Relaxed surfaces of Tb4N3 (I4/mmm)

Miller indices refer to the conventional cell with roughly a = 5.0 Å, c = 9.9 Å. A slab's termination, or an adsorbate's site, needn't be the most stable one. Unless it was free, the lattice is the bulk crystal's, which may come from another functional.

A (100) slab (15 N and 20 Tb atoms), relaxed in r2SCAN:
35
Lattice="4.9421 0 0 0 9.8616 0 0 0 25.2642" pbc="T T F"
Tb 2.471 0 7.601
N 0 0 7.798
Tb 0 2.334 7.805
N 2.471 2.442 7.78
Tb 2.471 4.931 7.755
N 2.471 7.419 7.78
Tb 0 7.528 7.805
N 0 2.452 10.101
N 2.471 4.931 10.084
N 0 7.41 10.101
Tb 0 0 10.203
Tb 2.471 2.562 10.18
Tb 0 4.931 10.173
Tb 2.471 7.3 10.18
N 0 0 12.632
Tb 2.471 0 12.632
Tb 0 2.372 12.632
N 2.471 2.483 12.632
Tb 2.471 4.931 12.632
N 2.471 7.378 12.632
Tb 0 7.49 12.632
Tb 0 0 15.062
Tb 2.471 2.562 15.084
Tb 0 4.931 15.091
Tb 2.471 7.3 15.084
N 0 2.452 15.163
N 2.471 4.931 15.18
N 0 7.41 15.163
N 0 0 17.466
Tb 0 2.334 17.459
N 2.471 2.442 17.485
Tb 2.471 4.931 17.509
N 2.471 7.419 17.485
Tb 0 7.528 17.459
Tb 2.471 0 17.663

A (001) slab (9 N and 12 Tb atoms), relaxed in r2SCAN with the first 7 atoms held:
21
Lattice="4.9421 0 0 0 4.9421 0 0 0 27.8118" pbc="T T F"
Tb 2.471 2.471 12.621
N 2.471 0 12.726
N 0 2.471 12.726
Tb 0 0 12.83
N 0 0 15.191
Tb 2.471 0 15.191
Tb 0 2.471 15.191
Tb 0 0 7.681
N 2.471 0 7.901
N 0 2.471 7.901
Tb 2.471 2.471 7.902
N 2.471 2.471 10.222
Tb 2.471 0 10.262
Tb 0 2.471 10.262
Tb 0 0 17.538
N 2.471 0 17.738
N 0 2.471 17.738
Tb 2.471 2.471 17.719
Tb 2.471 0 20.018
Tb 0 2.471 20.018
N 2.471 2.471 20.012

A (101) slab (24 N and 32 Tb atoms), relaxed in r2SCAN:
56
Lattice="6.0436 0 0 -2.0022 9.0202 0 0 0 33.0533" pbc="T T F"
Tb -0.698 8.44 7.797
Tb 4.194 1.026 8.945
N 0.981 7.658 8.868
Tb 0.012 5.231 8.951
N 5.206 3.075 9.152
Tb 2.973 6.723 9.699
N -1.91 8.977 9.671
Tb 1.131 2.277 9.779
N 1.917 4.576 10.025
N 3.131 1.33 10.945
N -1.008 5.835 10.924
Tb 3.908 3.692 10.969
Tb -0.068 8.134 10.979
Tb 5.055 0.467 12.145
Tb 0.993 4.951 12.154
N 3.003 4.071 13.222
N -1.013 8.573 13.178
Tb 2.091 1.769 13.264
Tb 4.094 6.288 13.269
N 4.031 0.901 14.299
Tb 5.013 3.17 14.341
N -0.021 5.427 14.333
Tb 0.998 7.674 14.34
Tb 5.95 0.046 15.381
N 1.006 2.259 15.412
Tb 1.916 4.554 15.391
N 3.013 6.774 15.411
Tb 3.019 1.353 16.519
Tb -1.017 5.873 16.534
N 5.033 0.452 17.642
N 0.996 4.967 17.641
Tb 0.086 2.672 17.662
Tb 2.096 7.18 17.673
N 2.024 1.799 18.72
Tb 3.033 4.056 18.712
Tb -0.998 8.573 18.713
N 4.015 6.325 18.754
Tb 3.951 0.938 19.785
N 5.042 3.155 19.831
Tb -0.089 5.457 19.789
N 1.013 7.674 19.875
Tb 1.009 2.275 20.899
Tb 2.991 6.759 20.909
N 3.01 1.391 22.129
Tb 4.138 3.534 22.085
N -1.129 5.896 22.108
Tb 0.068 8.113 22.074
N 0.085 2.65 23.028
Tb 0.871 4.949 23.274
Tb 5.073 0.503 23.354
N 1.91 7.269 23.382
N 2.84 4.151 23.901
Tb 1.99 1.995 24.102
Tb 3.852 6.2 24.108
N -0.981 8.588 24.186
Tb 0.698 7.806 25.256
